Relaxed structures from a DFT study of one Mn atom on free-standing monolayer h-BN with a single B vacancy, at 2% biaxial tension

They can include metastable forms and reference structures, such as a clean host or a free molecule. Learned potentials proposed many of the starting structures, and made any amorphous part.

A slab (B35MnN36, net moment 2 μB), relaxed in r2SCAN+rVV10:
72
Lattice="15.2964 0 0 -7.6482 13.247 0 0 0 14" pbc="T T F"
N 2.554 5.907 6.439
B 1.274 6.636 6.44
B 3.825 6.622 6.442
N 1.265 8.1 6.439
N 3.809 8.08 6.439
B -0.008 8.835 6.446
B 2.537 8.825 6.44
B 5.116 0.006 6.483
B 7.646 0.002 6.467
N 5.109 1.478 6.49
N 7.653 1.472 6.477
N 10.2 1.469 6.511
B 3.837 2.221 6.515
B 6.382 2.211 6.478
B 8.928 2.207 6.49
N -1.283 3.726 6.51
N 1.301 3.747 6.485
N 3.835 3.692 6.477
N 6.381 3.68 6.476
N 8.927 3.677 6.489
N 11.475 3.679 6.511
B -2.557 4.436 6.489
B 0.004 4.45 6.482
B 5.108 4.418 6.466
B 7.654 4.412 6.479
B 10.201 4.411 6.49
B 2.57 4.45 6.458
N -2.554 5.901 6.463
N -0.003 5.911 6.45
N 5.101 5.886 6.454
N 7.651 5.88 6.476
N 10.199 5.883 6.476
B -1.28 6.636 6.453
B 6.376 6.614 6.466
B 8.924 6.614 6.478
B 11.469 6.624 6.467
N -3.824 8.09 6.465
N -1.281 8.103 6.45
N 6.368 8.079 6.477
N 8.922 8.083 6.49
B -2.553 8.832 6.459
B 5.078 8.796 6.459
B 7.643 8.813 6.515
B 10.2 8.813 6.483
N 5.053 10.246 6.485
N -5.086 10.278 6.506
N -2.55 10.303 6.465
N -0.01 10.304 6.451
N 2.527 10.293 6.45
B -3.818 11.035 6.493
B -1.278 11.041 6.459
B 1.261 11.037 6.453
B 3.796 11.018 6.482
N -3.795 12.512 6.506
N -1.27 12.512 6.465
N 1.26 12.508 6.463
N 3.778 12.494 6.51
B 2.527 13.243 6.489
B 2.597 0.012 6.61
N 2.565 1.495 6.596
N 12.758 1.465 6.646
B 11.482 2.202 6.552
B 1.307 2.301 6.635
N 7.635 10.279 6.598
B 6.307 10.964 6.638
B 8.935 10.992 6.611
B -1.27 2.268 6.657
B 5.047 13.211 6.659
N 0.039 1.692 6.849
N -6.243 12.436 6.761
N 6.2 12.366 6.854
Mn -7.639 13.243 7.561
